Relaxed structures from a DFT study of an adlayer of Al(CH3) on Ir(111)

They can include metastable forms and reference structures, such as a clean host or a free molecule. Learned potentials proposed many of the starting structures, and made any amorphous part.

A slab (Al7C7H21Ir96), relaxed in rev-vdW-DF2 with the first 64 atoms held:
131
Lattice="10.9144 0 0 -5.4572 9.4522 0 0 0 30" pbc="T T F"
Ir 1.364 0.788 6
Ir 4.093 0.788 6
Ir 6.822 0.788 6
Ir 9.55 0.788 6
Ir 0 3.151 6
Ir 2.729 3.151 6
Ir 5.457 3.151 6
Ir 8.186 3.151 6
Ir -1.364 5.514 6
Ir 1.364 5.514 6
Ir 4.093 5.514 6
Ir 6.822 5.514 6
Ir -2.729 7.877 6
Ir 0 7.877 6
Ir 2.729 7.877 6
Ir 5.457 7.877 6
Ir 0 0 8.228
Ir 2.729 0 8.228
Ir 5.457 0 8.228
Ir 8.186 0 8.228
Ir -1.364 2.363 8.228
Ir 1.364 2.363 8.228
Ir 4.093 2.363 8.228
Ir 6.822 2.363 8.228
Ir -2.729 4.726 8.228
Ir 0 4.726 8.228
Ir 2.729 4.726 8.228
Ir 5.457 4.726 8.228
Ir -4.093 7.089 8.228
Ir -1.364 7.089 8.228
Ir 1.364 7.089 8.228
Ir 4.093 7.089 8.228
Ir 0 1.575 10.456
Ir 2.729 1.575 10.456
Ir 5.457 1.575 10.456
Ir 8.186 1.575 10.456
Ir -1.364 3.938 10.456
Ir 1.364 3.938 10.456
Ir 4.093 3.938 10.456
Ir 6.822 3.938 10.456
Ir -2.729 6.301 10.456
Ir 0 6.301 10.456
Ir 2.729 6.301 10.456
Ir 5.457 6.301 10.456
Ir -4.093 8.665 10.456
Ir -1.364 8.665 10.456
Ir 1.364 8.665 10.456
Ir 4.093 8.665 10.456
Ir 1.364 0.788 12.684
Ir 4.093 0.788 12.684
Ir 6.822 0.788 12.684
Ir 9.55 0.788 12.684
Ir 0 3.151 12.684
Ir 2.729 3.151 12.684
Ir 5.457 3.151 12.684
Ir 8.186 3.151 12.684
Ir -1.364 5.514 12.684
Ir 1.364 5.514 12.684
Ir 4.093 5.514 12.684
Ir 6.822 5.514 12.684
Ir -2.729 7.877 12.684
Ir 0 7.877 12.684
Ir 2.729 7.877 12.684
Ir 5.457 7.877 12.684
Ir 8.191 0.009 14.913
Ir 1.349 2.338 14.87
Ir 4.123 2.338 14.872
Ir -1.351 2.368 14.905
Ir 6.825 2.369 14.904
Ir -2.723 4.745 14.925
Ir 0.001 4.724 14.906
Ir 5.469 4.728 14.909
Ir 2.737 4.758 14.87
Ir -4.086 7.08 14.919
Ir -1.356 7.078 14.92
Ir 1.369 7.089 14.933
Ir 4.102 7.093 14.93
Ir -2.723 9.443 14.905
Ir 0.007 9.437 14.933
Ir 5.463 9.439 14.931
Ir 0.016 1.59 17.079
Ir 2.741 1.613 17.08
Ir 5.457 1.592 17.075
Ir 8.193 1.618 17.087
Ir 1.437 3.892 17.051
Ir 4.049 3.897 17.059
Ir -2.719 6.323 17.128
Ir 2.739 6.272 17.09
Ir -1.327 3.9 17.197
Ir 6.811 3.902 17.21
Ir 0.032 6.29 17.203
Ir 5.449 6.301 17.198
Ir -4.091 8.659 17.186
Ir -1.346 8.658 17.199
Ir 1.37 8.668 17.192
Ir 4.102 8.672 17.197
Al 2.734 0.137 19.066
Al 8.189 0.156 19.074
Al 0.282 4.551 19.064
Al 5.209 4.599 19.067
Al -2.705 4.694 19.082
Al 0.016 7.856 19.133
Al 5.457 7.872 19.13
C 0.708 4.131 20.939
C 2.728 0.523 20.993
C 8.166 0.678 20.97
H 1.724 3.707 20.959
C 4.777 4.343 20.967
C -2.682 4.897 21.045
C 0.06 7.84 21.102
C 5.386 7.881 21.099
H 1.834 1.114 21.249
H 3.613 1.127 21.249
H 7.264 1.283 21.16
H 9.045 1.309 21.178
H 4.786 3.262 21.186
H 3.757 4.713 21.155
H 0.015 3.364 21.318
H -1.686 5.17 21.418
H 7.528 5.677 21.367
H 7.939 3.952 21.528
H -0.801 7.294 21.516
H 4.493 7.343 21.454
H 0.979 7.352 21.463
H 6.269 7.396 21.541
H 0.038 8.862 21.509
H 5.341 8.909 21.487
H 0.676 4.989 21.625
H -2.722 9.073 21.62
H 5.458 4.841 21.668
H 2.714 9.288 21.676

A slab (Al7C7H21Ir96), relaxed in rev-vdW-DF2 with the first 64 atoms held:
131
Lattice="10.9144 0 0 -5.4572 9.4522 0 0 0 30" pbc="T T F"
Ir 1.364 0.788 6
Ir 4.093 0.788 6
Ir 6.822 0.788 6
Ir 9.55 0.788 6
Ir 0 3.151 6
Ir 2.729 3.151 6
Ir 5.457 3.151 6
Ir 8.186 3.151 6
Ir -1.364 5.514 6
Ir 1.364 5.514 6
Ir 4.093 5.514 6
Ir 6.822 5.514 6
Ir -2.729 7.877 6
Ir 0 7.877 6
Ir 2.729 7.877 6
Ir 5.457 7.877 6
Ir 0 0 8.228
Ir 2.729 0 8.228
Ir 5.457 0 8.228
Ir 8.186 0 8.228
Ir -1.364 2.363 8.228
Ir 1.364 2.363 8.228
Ir 4.093 2.363 8.228
Ir 6.822 2.363 8.228
Ir -2.729 4.726 8.228
Ir 0 4.726 8.228
Ir 2.729 4.726 8.228
Ir 5.457 4.726 8.228
Ir -4.093 7.089 8.228
Ir -1.364 7.089 8.228
Ir 1.364 7.089 8.228
Ir 4.093 7.089 8.228
Ir 0 1.575 10.456
Ir 2.729 1.575 10.456
Ir 5.457 1.575 10.456
Ir 8.186 1.575 10.456
Ir -1.364 3.938 10.456
Ir 1.364 3.938 10.456
Ir 4.093 3.938 10.456
Ir 6.822 3.938 10.456
Ir -2.729 6.301 10.456
Ir 0 6.301 10.456
Ir 2.729 6.301 10.456
Ir 5.457 6.301 10.456
Ir -4.093 8.665 10.456
Ir -1.364 8.665 10.456
Ir 1.364 8.665 10.456
Ir 4.093 8.665 10.456
Ir 1.364 0.788 12.684
Ir 4.093 0.788 12.684
Ir 6.822 0.788 12.684
Ir 9.55 0.788 12.684
Ir 0 3.151 12.684
Ir 2.729 3.151 12.684
Ir 5.457 3.151 12.684
Ir 8.186 3.151 12.684
Ir -1.364 5.514 12.684
Ir 1.364 5.514 12.684
Ir 4.093 5.514 12.684
Ir 6.822 5.514 12.684
Ir -2.729 7.877 12.684
Ir 0 7.877 12.684
Ir 2.729 7.877 12.684
Ir 5.457 7.877 12.684
Ir 1.343 2.343 14.874
Ir 4.129 2.343 14.876
Ir -1.361 2.358 14.929
Ir 6.835 2.358 14.925
Ir -2.722 4.73 14.916
Ir 0.009 4.721 14.898
Ir 5.461 4.723 14.898
Ir 2.735 4.755 14.874
Ir -4.079 7.081 14.919
Ir -1.364 7.082 14.916
Ir 1.37 7.089 14.929
Ir 4.101 7.091 14.925
Ir 0.011 9.443 14.926
Ir 2.736 9.448 14.914
Ir 5.46 9.444 14.926
Ir -2.724 9.45 14.898
Ir 0.032 1.583 17.088
Ir 2.738 1.627 17.073
Ir 5.442 1.584 17.083
Ir 1.43 3.901 17.073
Ir 4.053 3.905 17.073
Ir -2.718 6.295 17.091
Ir 2.738 6.27 17.088
Ir 8.195 1.583 17.182
Ir -1.349 3.931 17.178
Ir 6.83 3.928 17.187
Ir 0.014 6.292 17.178
Ir 5.465 6.294 17.178
Ir -4.083 8.661 17.178
Ir -1.352 8.663 17.187
Ir 1.362 8.653 17.182
Ir 4.117 8.65 17.19
Al 2.739 0.169 19.056
Al 8.201 3.193 19.12
Al 0.17 4.629 19.053
Al 5.317 4.632 19.056
Al -0.029 7.844 19.12
Al 5.511 7.845 19.121
Al 2.74 9.446 19.1
C 2.737 0.66 20.958
C 0.596 4.39 20.956
C 4.897 4.383 20.959
C 8.208 3.386 21.08
C -0.196 7.748 21.08
C 5.676 7.748 21.081
C 2.738 9.448 21.071
H 1.847 1.275 21.168
H 3.623 1.28 21.168
H 0.69 3.313 21.169
H 4.81 3.304 21.166
H 3.918 4.84 21.174
H 1.574 4.854 21.162
H 8.209 4.458 21.341
H -1.123 7.211 21.343
H 6.604 7.214 21.346
H 7.306 0.508 21.466
H 9.084 0.509 21.467
H 7.32 2.929 21.538
H 9.099 2.929 21.533
H 0.646 7.21 21.537
H 4.834 7.206 21.534
H 2.739 8.421 21.467
H -0.246 8.749 21.533
H 5.722 8.748 21.536
H -0.143 4.818 21.645
H 5.638 4.809 21.648
H -2.718 9.259 21.648

A slab (Al7C7H21Ir96), relaxed in rev-vdW-DF2 with the first 64 atoms held:
131
Lattice="10.9144 0 0 -5.4572 9.4522 0 0 0 30" pbc="T T F"
Ir 1.364 0.788 6
Ir 4.093 0.788 6
Ir 6.822 0.788 6
Ir 9.55 0.788 6
Ir 0 3.151 6
Ir 2.729 3.151 6
Ir 5.457 3.151 6
Ir 8.186 3.151 6
Ir -1.364 5.514 6
Ir 1.364 5.514 6
Ir 4.093 5.514 6
Ir 6.822 5.514 6
Ir -2.729 7.877 6
Ir 0 7.877 6
Ir 2.729 7.877 6
Ir 5.457 7.877 6
Ir 0 0 8.228
Ir 2.729 0 8.228
Ir 5.457 0 8.228
Ir 8.186 0 8.228
Ir -1.364 2.363 8.228
Ir 1.364 2.363 8.228
Ir 4.093 2.363 8.228
Ir 6.822 2.363 8.228
Ir -2.729 4.726 8.228
Ir 0 4.726 8.228
Ir 2.729 4.726 8.228
Ir 5.457 4.726 8.228
Ir -4.093 7.089 8.228
Ir -1.364 7.089 8.228
Ir 1.364 7.089 8.228
Ir 4.093 7.089 8.228
Ir 0 1.575 10.456
Ir 2.729 1.575 10.456
Ir 5.457 1.575 10.456
Ir 8.186 1.575 10.456
Ir -1.364 3.938 10.456
Ir 1.364 3.938 10.456
Ir 4.093 3.938 10.456
Ir 6.822 3.938 10.456
Ir -2.729 6.301 10.456
Ir 0 6.301 10.456
Ir 2.729 6.301 10.456
Ir 5.457 6.301 10.456
Ir -4.093 8.665 10.456
Ir -1.364 8.665 10.456
Ir 1.364 8.665 10.456
Ir 4.093 8.665 10.456
Ir 1.364 0.788 12.684
Ir 4.093 0.788 12.684
Ir 6.822 0.788 12.684
Ir 9.55 0.788 12.684
Ir 0 3.151 12.684
Ir 2.729 3.151 12.684
Ir 5.457 3.151 12.684
Ir 8.186 3.151 12.684
Ir -1.364 5.514 12.684
Ir 1.364 5.514 12.684
Ir 4.093 5.514 12.684
Ir 6.822 5.514 12.684
Ir -2.729 7.877 12.684
Ir 0 7.877 12.684
Ir 2.729 7.877 12.684
Ir 5.457 7.877 12.684
Ir 8.195 0.009 14.91
Ir 1.35 2.346 14.902
Ir 4.114 2.339 14.883
Ir -1.348 2.357 14.913
Ir 6.827 2.369 14.909
Ir -2.731 4.739 14.921
Ir -0.001 4.708 14.893
Ir 2.746 4.749 14.86
Ir 5.469 4.727 14.911
Ir -4.085 7.078 14.925
Ir -1.357 7.081 14.913
Ir 1.372 7.092 14.917
Ir 4.106 7.095 14.932
Ir -5.446 9.434 14.915
Ir -2.726 9.449 14.911
Ir 0.005 9.445 14.928
Ir 0.008 1.565 17.132
Ir 2.745 1.612 17.117
Ir 5.454 1.594 17.078
Ir 8.18 1.608 17.092
Ir 4.043 3.903 17.06
Ir 1.411 3.951 17.078
Ir -2.707 6.316 17.132
Ir 0.028 6.274 17.107
Ir 2.721 6.266 17.083
Ir -1.323 3.916 17.188
Ir 6.816 3.904 17.214
Ir 5.444 6.297 17.201
Ir -4.088 8.649 17.179
Ir -1.337 8.652 17.193
Ir 1.368 8.66 17.184
Ir 4.104 8.667 17.188
Al 2.76 0.076 19.073
Al 8.174 0.131 19.071
Al 0.188 3.169 19.065
Al 5.226 4.588 19.069
Al -2.64 4.72 19.086
Al 0.038 7.765 19.096
Al 5.456 7.879 19.127
C 2.862 0.25 21.03
C 8.082 0.579 20.984
C 0.547 3.265 20.993
C 4.768 4.301 20.958
C 0.156 7.493 21.039
H 3.703 4.546 21.1
C -2.669 4.814 21.055
C 5.371 7.869 21.095
H 7.149 1.136 21.171
H 1.562 2.888 21.184
H 4.899 3.231 21.194
H 3.719 0.89 21.298
H 8.924 1.234 21.26
H 0.518 4.317 21.32
H 1.065 6.912 21.268
H 1.954 0.707 21.447
H -3.262 5.669 21.412
H -0.712 6.931 21.415
H 4.476 7.325 21.434
H 7.801 3.897 21.474
H -1.654 4.911 21.463
H 6.252 7.381 21.538
H -2.454 8.726 21.517
H 5.318 8.892 21.497
H -0.161 2.695 21.614
H 0.208 8.443 21.59
H 2.643 9.156 21.648
H 5.36 4.886 21.673

A slab (Al9C9H27Ir96), relaxed in rev-vdW-DF2 with the first 64 atoms held:
141
Lattice="10.9144 0 0 -5.4572 9.4522 0 0 0 30" pbc="T T F"
Ir 1.364 0.788 6
Ir 4.093 0.788 6
Ir 6.822 0.788 6
Ir 9.55 0.788 6
Ir 0 3.151 6
Ir 2.729 3.151 6
Ir 5.457 3.151 6
Ir 8.186 3.151 6
Ir -1.364 5.514 6
Ir 1.364 5.514 6
Ir 4.093 5.514 6
Ir 6.822 5.514 6
Ir -2.729 7.877 6
Ir 0 7.877 6
Ir 2.729 7.877 6
Ir 5.457 7.877 6
Ir 0 0 8.228
Ir 2.729 0 8.228
Ir 5.457 0 8.228
Ir 8.186 0 8.228
Ir -1.364 2.363 8.228
Ir 1.364 2.363 8.228
Ir 4.093 2.363 8.228
Ir 6.822 2.363 8.228
Ir -2.729 4.726 8.228
Ir 0 4.726 8.228
Ir 2.729 4.726 8.228
Ir 5.457 4.726 8.228
Ir -4.093 7.089 8.228
Ir -1.364 7.089 8.228
Ir 1.364 7.089 8.228
Ir 4.093 7.089 8.228
Ir 0 1.575 10.456
Ir 2.729 1.575 10.456
Ir 5.457 1.575 10.456
Ir 8.186 1.575 10.456
Ir -1.364 3.938 10.456
Ir 1.364 3.938 10.456
Ir 4.093 3.938 10.456
Ir 6.822 3.938 10.456
Ir -2.729 6.301 10.456
Ir 0 6.301 10.456
Ir 2.729 6.301 10.456
Ir 5.457 6.301 10.456
Ir -4.093 8.665 10.456
Ir -1.364 8.665 10.456
Ir 1.364 8.665 10.456
Ir 4.093 8.665 10.456
Ir 1.364 0.788 12.684
Ir 4.093 0.788 12.684
Ir 6.822 0.788 12.684
Ir 9.55 0.788 12.684
Ir 0 3.151 12.684
Ir 2.729 3.151 12.684
Ir 5.457 3.151 12.684
Ir 8.186 3.151 12.684
Ir -1.364 5.514 12.684
Ir 1.364 5.514 12.684
Ir 4.093 5.514 12.684
Ir 6.822 5.514 12.684
Ir -2.729 7.877 12.684
Ir 0 7.877 12.684
Ir 2.729 7.877 12.684
Ir 5.457 7.877 12.684
Ir 2.724 4.718 14.824
Ir 5.481 4.716 14.843
Ir 4.103 7.104 14.842
Ir 0.006 0.002 14.924
Ir 8.189 0.002 14.942
Ir 4.096 2.35 14.896
Ir 1.373 2.352 14.917
Ir 6.831 2.351 14.937
Ir -2.716 4.72 14.927
Ir 0.005 4.73 14.921
Ir -4.073 7.095 14.914
Ir -1.361 7.093 14.94
Ir 1.36 7.088 14.897
Ir -2.717 9.441 14.943
Ir -0.004 9.441 14.935
Ir -1.359 2.355 14.971
Ir 4.102 3.998 17.02
Ir 2.8 6.261 17.02
Ir 5.414 6.264 17.036
Ir 6.795 3.948 17.102
Ir 1.422 3.955 17.068
Ir 4.102 8.62 17.106
Ir 0.023 1.576 17.203
Ir 2.736 1.613 17.2
Ir 5.465 1.588 17.168
Ir -1.341 3.94 17.198
Ir -2.742 6.259 17.22
Ir 0.055 6.268 17.205
Ir 1.39 8.646 17.163
Ir -4.127 8.657 17.218
Ir -1.345 8.66 17.249
Ir 8.179 1.559 17.438
Al 4.162 2.694 19.045
Al 1.697 6.961 19.045
Al 2.608 0.117 19.135
Al 9.765 0.529 19.14
Al 0.248 3.289 19.081
Al 8.077 3.458 19.133
Al -1.311 6.895 19.134
Al 6.532 6.911 19.069
Al 6.515 0.598 19.161
C 4.22 3.323 20.909
H 4.755 4.284 20.909
H 2.836 5.758 20.947
C 2.273 6.702 20.908
C 0.538 3.447 21.024
C 6.127 6.667 20.98
C 2.494 0.269 21.108
C 9.771 0.34 21.105
C 6.206 0.429 21.106
C 7.923 3.544 21.098
H 5.035 6.628 21.102
C -1.211 6.722 21.104
H 1.082 4.377 21.236
H 2.961 7.508 21.2
H 5.128 0.339 21.301
H 3.204 3.508 21.281
H 6.538 5.717 21.343
H 1.436 0.334 21.397
H 1.15 2.609 21.386
H 6.869 3.541 21.405
H -0.691 5.789 21.361
H 4.812 8.864 21.414
H 8.745 0.315 21.495
H 2.996 1.171 21.479
H -2.521 4.45 21.501
H 1.237 8.991 21.524
H -0.627 1.178 21.591
H 4.721 2.645 21.611
H 8.411 2.674 21.561
H -0.395 3.46 21.601
H -2.207 6.693 21.565
H 1.465 6.657 21.649
H 6.518 7.47 21.62
H -0.652 7.553 21.555
H -2.529 8.858 21.627
H 6.572 1.305 21.657

A slab (Al9C9H27Ir96), relaxed in rev-vdW-DF2 with the first 64 atoms held:
141
Lattice="10.9144 0 0 -5.4572 9.4522 0 0 0 30" pbc="T T F"
Ir 1.364 0.788 6
Ir 4.093 0.788 6
Ir 6.822 0.788 6
Ir 9.55 0.788 6
Ir 0 3.151 6
Ir 2.729 3.151 6
Ir 5.457 3.151 6
Ir 8.186 3.151 6
Ir -1.364 5.514 6
Ir 1.364 5.514 6
Ir 4.093 5.514 6
Ir 6.822 5.514 6
Ir -2.729 7.877 6
Ir 0 7.877 6
Ir 2.729 7.877 6
Ir 5.457 7.877 6
Ir 0 0 8.228
Ir 2.729 0 8.228
Ir 5.457 0 8.228
Ir 8.186 0 8.228
Ir -1.364 2.363 8.228
Ir 1.364 2.363 8.228
Ir 4.093 2.363 8.228
Ir 6.822 2.363 8.228
Ir -2.729 4.726 8.228
Ir 0 4.726 8.228
Ir 2.729 4.726 8.228
Ir 5.457 4.726 8.228
Ir -4.093 7.089 8.228
Ir -1.364 7.089 8.228
Ir 1.364 7.089 8.228
Ir 4.093 7.089 8.228
Ir 0 1.575 10.456
Ir 2.729 1.575 10.456
Ir 5.457 1.575 10.456
Ir 8.186 1.575 10.456
Ir -1.364 3.938 10.456
Ir 1.364 3.938 10.456
Ir 4.093 3.938 10.456
Ir 6.822 3.938 10.456
Ir -2.729 6.301 10.456
Ir 0 6.301 10.456
Ir 2.729 6.301 10.456
Ir 5.457 6.301 10.456
Ir -4.093 8.665 10.456
Ir -1.364 8.665 10.456
Ir 1.364 8.665 10.456
Ir 4.093 8.665 10.456
Ir 1.364 0.788 12.684
Ir 4.093 0.788 12.684
Ir 6.822 0.788 12.684
Ir 9.55 0.788 12.684
Ir 0 3.151 12.684
Ir 2.729 3.151 12.684
Ir 5.457 3.151 12.684
Ir 8.186 3.151 12.684
Ir -1.364 5.514 12.684
Ir 1.364 5.514 12.684
Ir 4.093 5.514 12.684
Ir 6.822 5.514 12.684
Ir -2.729 7.877 12.684
Ir 0 7.877 12.684
Ir 2.729 7.877 12.684
Ir 5.457 7.877 12.684
Ir 4.087 2.345 14.839
Ir 5.471 4.739 14.828
Ir -1.348 2.366 14.944
Ir 1.366 2.359 14.938
Ir 6.842 2.35 14.855
Ir -2.718 4.739 14.911
Ir 0.005 4.738 14.934
Ir 2.727 4.725 14.886
Ir -4.079 7.083 14.914
Ir 1.354 7.083 14.935
Ir 4.084 7.083 14.891
Ir -2.722 9.438 14.925
Ir 0.003 9.433 14.918
Ir 2.744 9.445 14.94
Ir 0.008 0.002 14.952
Ir -1.359 7.083 14.96
Ir 5.467 1.626 17.044
Ir 4.166 3.894 17.012
Ir 6.775 3.902 17.033
Ir 5.423 6.255 17.049
Ir 2.777 1.588 17.102
Ir 8.168 1.599 17.127
Ir 4.11 8.629 17.136
Ir -1.356 3.928 17.165
Ir 1.4 3.924 17.159
Ir 0.022 6.284 17.244
Ir 2.785 6.272 17.171
Ir -4.091 8.67 17.159
Ir -1.368 8.693 17.239
Ir 1.402 8.694 17.227
Ir 0.014 1.576 17.434
Ir -2.779 6.269 17.357
Al 3.026 4.519 19.034
Al 5.496 0.338 19.08
Al 9.285 0.643 19.117
Al 1.695 0.709 19.128
Al 8.001 4.329 19.075
Al 1.637 7.147 19.13
Al 6.366 7.171 19.081
Al 0.043 3.473 19.158
Al -1.377 7.093 19.181
H 4.706 4.044 20.841
C 3.607 4.09 20.864
C 5.566 0.762 21.003
H 6.972 3.05 20.997
C 7.541 3.99 20.96
C 5.807 7.088 20.968
C 9.201 0.679 21.087
C 1.944 0.762 21.085
H 3.244 3.089 21.137
C 0.091 3.794 21.109
H 5.204 6.182 21.12
C 1.892 7.079 21.093
H 5.078 1.732 21.175
C -1.555 7.101 21.157
H 5.169 7.951 21.203
H 3.011 0.787 21.34
H 6.609 0.848 21.334
H -0.37 4.763 21.343
H 2.969 7.071 21.314
H 8.686 1.589 21.427
H 6.892 4.783 21.355
H 10.214 0.692 21.513
H 1.478 1.659 21.515
H 1.121 3.817 21.488
H -2.083 6.201 21.503
H 1.452 6.173 21.529
H -2.148 7.971 21.47
H 3.213 9.267 21.503
H 5.075 0.012 21.636
H 8.405 3.899 21.63
H 3.3 4.794 21.648
H 1.445 7.949 21.593
H -3.959 9.342 21.581
H -0.455 3.018 21.663
H -0.592 7.147 21.678
H 6.638 7.071 21.686

A slab (Al9C9H27Ir96), relaxed in rev-vdW-DF2 with the first 64 atoms held:
141
Lattice="10.9144 0 0 -5.4572 9.4522 0 0 0 30" pbc="T T F"
Ir 1.364 0.788 6
Ir 4.093 0.788 6
Ir 6.822 0.788 6
Ir 9.55 0.788 6
Ir 0 3.151 6
Ir 2.729 3.151 6
Ir 5.457 3.151 6
Ir 8.186 3.151 6
Ir -1.364 5.514 6
Ir 1.364 5.514 6
Ir 4.093 5.514 6
Ir 6.822 5.514 6
Ir -2.729 7.877 6
Ir 0 7.877 6
Ir 2.729 7.877 6
Ir 5.457 7.877 6
Ir 0 0 8.228
Ir 2.729 0 8.228
Ir 5.457 0 8.228
Ir 8.186 0 8.228
Ir -1.364 2.363 8.228
Ir 1.364 2.363 8.228
Ir 4.093 2.363 8.228
Ir 6.822 2.363 8.228
Ir -2.729 4.726 8.228
Ir 0 4.726 8.228
Ir 2.729 4.726 8.228
Ir 5.457 4.726 8.228
Ir -4.093 7.089 8.228
Ir -1.364 7.089 8.228
Ir 1.364 7.089 8.228
Ir 4.093 7.089 8.228
Ir 0 1.575 10.456
Ir 2.729 1.575 10.456
Ir 5.457 1.575 10.456
Ir 8.186 1.575 10.456
Ir -1.364 3.938 10.456
Ir 1.364 3.938 10.456
Ir 4.093 3.938 10.456
Ir 6.822 3.938 10.456
Ir -2.729 6.301 10.456
Ir 0 6.301 10.456
Ir 2.729 6.301 10.456
Ir 5.457 6.301 10.456
Ir -4.093 8.665 10.456
Ir -1.364 8.665 10.456
Ir 1.364 8.665 10.456
Ir 4.093 8.665 10.456
Ir 1.364 0.788 12.684
Ir 4.093 0.788 12.684
Ir 6.822 0.788 12.684
Ir 9.55 0.788 12.684
Ir 0 3.151 12.684
Ir 2.729 3.151 12.684
Ir 5.457 3.151 12.684
Ir 8.186 3.151 12.684
Ir -1.364 5.514 12.684
Ir 1.364 5.514 12.684
Ir 4.093 5.514 12.684
Ir 6.822 5.514 12.684
Ir -2.729 7.877 12.684
Ir 0 7.877 12.684
Ir 2.729 7.877 12.684
Ir 5.457 7.877 12.684
Ir 8.198 0.012 14.836
Ir 1.352 7.066 14.84
Ir 0.011 0.006 14.912
Ir 2.729 0.003 14.917
Ir -1.347 2.367 14.923
Ir 1.377 2.362 14.947
Ir 4.096 2.366 14.909
Ir 6.829 2.364 14.933
Ir 0.009 4.718 14.921
Ir 2.72 4.716 14.91
Ir 5.468 4.717 14.944
Ir -1.369 7.09 14.918
Ir 4.115 7.077 14.858
Ir 0.01 9.45 14.875
Ir -2.726 4.722 14.955
Ir -4.078 7.081 14.958
Ir 2.735 6.357 17.039
Ir 1.437 8.624 17.019
Ir 4.055 8.63 17.044
Ir 5.482 1.544 17.144
Ir 8.2 1.518 17.091
Ir 2.77 1.558 17.136
Ir 0.027 6.344 17.089
Ir 5.425 6.309 17.137
Ir -1.327 8.661 17.145
Ir -0.02 1.556 17.24
Ir -1.369 3.928 17.151
Ir 4.105 3.937 17.168
Ir -2.707 6.309 17.248
Ir -4.082 8.655 17.228
Ir 6.828 3.901 17.4
Ir 1.372 3.97 17.367
Al 0.255 9.316 19.021
Al 1.467 2.232 19.133
Al 5.168 2.91 19.144
Al 8.423 2.884 19.113
Al -0.247 4.976 19.096
Al 2.951 5.068 19.079
Al -2.587 8.102 19.144
Al 5.219 9.22 19.08
Al 6.712 5.635 19.155
H 1.972 9.039 20.842
C 0.873 8.999 20.861
C 2.958 5.645 20.961
H 2.443 6.616 21.009
C 4.793 8.976 20.985
C 1.506 2.095 21.104
C 8.436 2.647 21.071
C 4.883 2.68 21.087
C -0.358 5.19 21.054
C 6.574 5.755 21.124
H 4.261 8.023 21.112
C -2.349 8.307 21.096
H 0.583 7.987 21.173
H 9.582 0.324 21.33
H 7.883 1.739 21.346
H 4.26 1.792 21.262
H 3.982 5.791 21.327
H -1.845 9.256 21.327
H 1.97 1.159 21.438
H -1.402 5.277 21.383
H 0.181 6.089 21.38
H 6.038 6.661 21.433
H 0.487 2.116 21.514
H -1.456 2.551 21.458
H 4.362 3.535 21.538
H 6.041 4.888 21.534
H -1.717 7.502 21.496
H 5.962 0.247 21.621
H 5.83 2.537 21.623
H 2.07 2.924 21.55
H 7.969 3.499 21.582
H 0.083 4.334 21.58
H 2.445 4.959 21.648
H 7.567 5.786 21.591
H -3.301 8.286 21.64
H 5.671 8.977 21.643
